Relaxed structures: P63/mmc Hf(0001) on R-3m KLaS2(10-14)

17 cells of Hf(0001) on 4 of KLaS2(10-14), with [5-4-10] along [1-210]; the film is strained by +2.4% and −1.8% in the plane and −0.2% along its normal. The learned potential PET-MAD placed the film on the substrate, for up to three pairs of terminations. DFT then relaxed up to 6 Å on each side of the interface, with the rest of the substrate held and the rest of the film rigid, and the same atoms of each slab alone.

The interface (Hf85K24La24S48), relaxed in r2SCAN+rVV10:
181
Lattice="8.5438 0 0 0 17.5573 0 0 0 43.2" pbc="T T F"
S 0 0.869 7.471
S 4.272 0.869 7.471
K 2.138 7.196 7.525
K 6.409 7.196 7.525
S 0 9.648 7.471
S 4.272 9.648 7.471
K 2.138 15.975 7.525
K 6.409 15.975 7.525
La 2.136 2.693 7.713
La 6.408 2.693 7.713
S 4.269 4.708 7.75
S 8.541 4.708 7.75
La 2.136 11.472 7.713
La 6.408 11.472 7.713
S 4.269 13.486 7.75
S 8.541 13.486 7.75
S 2.134 2.88 10.511
S 6.406 2.88 10.511
S 2.134 11.658 10.511
S 6.406 11.658 10.511
K 4.269 0.458 10.628
K 8.541 0.458 10.628
La 4.27 4.882 10.611
La 8.542 4.882 10.611
K 4.269 9.236 10.628
K 8.541 9.236 10.628
La 4.27 13.661 10.611
La 8.542 13.661 10.611
S 2.131 6.835 10.772
S 6.402 6.835 10.772
S 2.131 15.614 10.772
S 6.402 15.614 10.772
S 0 4.967 13.523
S 4.272 4.967 13.523
S 0 13.745 13.523
S 4.272 13.745 13.523
K 2.136 2.542 13.679
K 6.408 2.542 13.679
La 2.136 6.931 13.679
La 6.408 6.931 13.679
K 2.136 11.321 13.679
K 6.408 11.321 13.679
La 2.136 15.71 13.679
La 6.408 15.71 13.679
S 0 0.118 13.835
S 4.272 0.118 13.835
S 0 8.896 13.835
S 4.272 8.896 13.835
S 2.136 7.046 16.583
S 6.408 7.046 16.583
S 2.136 15.824 16.583
S 6.408 15.824 16.583
La 0 0.232 16.74
La 4.272 0.232 16.74
K 0 4.621 16.74
K 4.272 4.621 16.74
La 0 9.01 16.74
La 4.272 9.01 16.74
K 0 13.4 16.74
K 4.272 13.4 16.74
S 2.136 2.196 16.896
S 6.408 2.196 16.896
S 2.136 10.975 16.896
S 6.408 10.975 16.896
S 4.302 0.296 19.611
S 8.53 0.308 19.559
S 0.03 9.1 19.647
S 4.236 9.097 19.637
La 2.133 11.094 19.721
K 2.14 15.44 19.728
K 6.425 15.421 19.695
La 6.405 2.303 19.828
K 2.157 6.601 19.774
K 6.347 6.621 19.783
La 2.151 2.271 19.853
S 8.534 4.289 19.939
La 6.396 11.108 19.882
S 4.254 13.025 19.934
S 0.031 13.004 20.046
S 4.264 4.236 20.18
K 8.52 17.278 22.462
K 8.304 8.623 22.616
K 4.078 8.667 22.631
K 4.419 17.369 22.634
S 2.072 1.951 22.728
S 6.622 2.123 22.725
La 0.084 4.138 22.838
S 6.294 11.158 22.757
S 2.155 15.165 22.805
La 4.209 13.182 22.894
La 0.09 13.084 23.024
La 4.276 3.842 23.214
S 2.092 11.004 23.669
S 2.092 5.942 23.773
S 5.866 6.458 23.814
S 6.655 15.112 23.907
Hf 1.867 1.33 25.309
Hf 7.251 2.138 25.392
Hf 2.212 15.53 25.358
Hf 5.924 11.364 25.451
Hf 3.82 6.343 25.686
Hf 6.357 8.33 25.733
Hf 0.277 10.429 25.714
Hf 1.215 4.214 25.848
Hf 6.765 5.086 25.814
Hf 0.868 7.312 25.751
Hf 3.361 9.489 25.799
Hf 7.786 16.651 25.759
Hf 4.782 0.119 25.928
Hf 2.738 12.561 25.875
Hf 5.126 14.472 25.873
Hf 8.242 13.53 26.008
Hf 4.298 3.215 26.128
Hf 0.051 0.815 28.108
Hf 7.565 6.92 28.129
Hf 1.524 9.033 28.148
Hf 7.049 10.044 28.146
Hf 2.944 17.274 28.131
Hf 5.667 1.764 28.224
Hf 2.449 2.734 28.238
Hf 7.969 3.806 28.236
Hf 2.042 5.893 28.171
Hf 4.531 8.009 28.176
Hf 4.078 11.122 28.166
Hf 0.998 12.035 28.234
Hf 6.432 13.087 28.224
Hf 0.531 15.269 28.19
Hf 6.069 16.175 28.194
Hf 5.024 4.999 28.289
Hf 3.423 14.235 28.268
Hf 4.792 0.094 30.715
Hf 1.777 1.127 30.715
Hf 7.305 2.159 30.715
Hf 4.29 3.192 30.715
Hf 1.274 4.225 30.715
Hf 6.803 5.258 30.715
Hf 3.787 6.291 30.715
Hf 0.772 7.323 30.715
Hf 6.3 8.356 30.715
Hf 3.285 9.389 30.715
Hf 0.269 10.422 30.715
Hf 5.798 11.454 30.715
Hf 2.782 12.487 30.715
Hf 8.31 13.52 30.715
Hf 5.295 14.553 30.715
Hf 2.28 15.586 30.715
Hf 7.808 16.618 30.715
Hf 8.541 0.763 33.271
Hf 5.525 1.796 33.271
Hf 2.51 2.829 33.271
Hf 8.038 3.862 33.271
Hf 5.023 4.894 33.271
Hf 2.007 5.927 33.271
Hf 7.536 6.96 33.271
Hf 4.52 7.993 33.271
Hf 1.505 9.026 33.271
Hf 7.033 10.058 33.271
Hf 4.018 11.091 33.271
Hf 1.002 12.124 33.271
Hf 6.53 13.157 33.271
Hf 3.515 14.19 33.271
Hf 0.5 15.222 33.271
Hf 6.028 16.255 33.271
Hf 3.013 17.288 33.271
Hf 4.81 0.098 35.683
Hf 1.794 1.13 35.683
Hf 7.323 2.163 35.683
Hf 4.307 3.196 35.683
Hf 1.292 4.229 35.683
Hf 6.82 5.261 35.683
Hf 3.805 6.294 35.683
Hf 0.789 7.327 35.683
Hf 6.317 8.36 35.683
Hf 3.302 9.393 35.683
Hf 0.287 10.425 35.683
Hf 5.815 11.458 35.683
Hf 2.8 12.491 35.683
Hf 8.328 13.524 35.683
Hf 5.312 14.556 35.683
Hf 2.297 15.589 35.683
Hf 7.825 16.622 35.683

The strained slab of P63/mmc Hf(0001) alone (Hf85), relaxed in r2SCAN+rVV10:
85
Lattice="8.5438 0 0 0 17.5573 0 0 0 23.04" pbc="T T F"
Hf 4.809 0.062 6.599
Hf 1.794 1.094 6.599
Hf 7.323 2.127 6.599
Hf 4.308 3.16 6.598
Hf 1.292 4.193 6.599
Hf 6.821 5.226 6.599
Hf 3.805 6.258 6.599
Hf 0.79 7.292 6.599
Hf 6.318 8.324 6.599
Hf 3.303 9.356 6.599
Hf 0.287 10.39 6.599
Hf 5.816 11.423 6.599
Hf 2.8 12.455 6.599
Hf 8.329 13.488 6.599
Hf 5.313 14.52 6.598
Hf 2.299 15.554 6.598
Hf 7.827 16.587 6.599
Hf 0.011 0.736 8.963
Hf 5.539 1.768 8.962
Hf 2.524 2.801 8.962
Hf 8.053 3.834 8.962
Hf 5.037 4.867 8.962
Hf 2.022 5.9 8.962
Hf 7.55 6.932 8.962
Hf 4.534 7.965 8.962
Hf 1.519 8.998 8.962
Hf 7.047 10.031 8.962
Hf 4.032 11.063 8.962
Hf 1.016 12.096 8.962
Hf 6.545 13.129 8.962
Hf 3.53 14.162 8.962
Hf 0.514 15.195 8.962
Hf 6.043 16.227 8.961
Hf 3.026 17.26 8.963
Hf 4.793 0.089 11.52
Hf 1.778 1.122 11.52
Hf 7.306 2.154 11.52
Hf 4.291 3.187 11.52
Hf 1.275 4.22 11.52
Hf 6.804 5.253 11.52
Hf 3.788 6.285 11.52
Hf 0.773 7.318 11.52
Hf 6.301 8.351 11.52
Hf 3.286 9.384 11.52
Hf 0.27 10.417 11.52
Hf 5.798 11.449 11.52
Hf 2.783 12.482 11.52
Hf 8.311 13.515 11.52
Hf 5.296 14.548 11.52
Hf 2.28 15.581 11.52
Hf 7.809 16.613 11.52
Hf 8.542 0.758 14.075
Hf 5.526 1.791 14.075
Hf 2.511 2.824 14.075
Hf 8.039 3.857 14.075
Hf 5.024 4.889 14.075
Hf 2.008 5.922 14.075
Hf 7.537 6.955 14.075
Hf 4.521 7.988 14.075
Hf 1.506 9.021 14.075
Hf 7.034 10.053 14.075
Hf 4.019 11.086 14.075
Hf 1.003 12.119 14.075
Hf 6.531 13.152 14.075
Hf 3.516 14.184 14.075
Hf 0.5 15.217 14.075
Hf 6.029 16.25 14.075
Hf 3.013 17.283 14.075
Hf 4.811 0.092 16.488
Hf 1.795 1.125 16.488
Hf 7.324 2.158 16.488
Hf 4.308 3.191 16.488
Hf 1.293 4.224 16.488
Hf 6.821 5.256 16.488
Hf 3.806 6.289 16.488
Hf 0.79 7.322 16.488
Hf 6.318 8.355 16.488
Hf 3.303 9.387 16.488
Hf 0.287 10.42 16.488
Hf 5.816 11.453 16.488
Hf 2.8 12.486 16.488
Hf 8.329 13.519 16.488
Hf 5.313 14.551 16.488
Hf 2.298 15.584 16.488
Hf 7.826 16.617 16.488
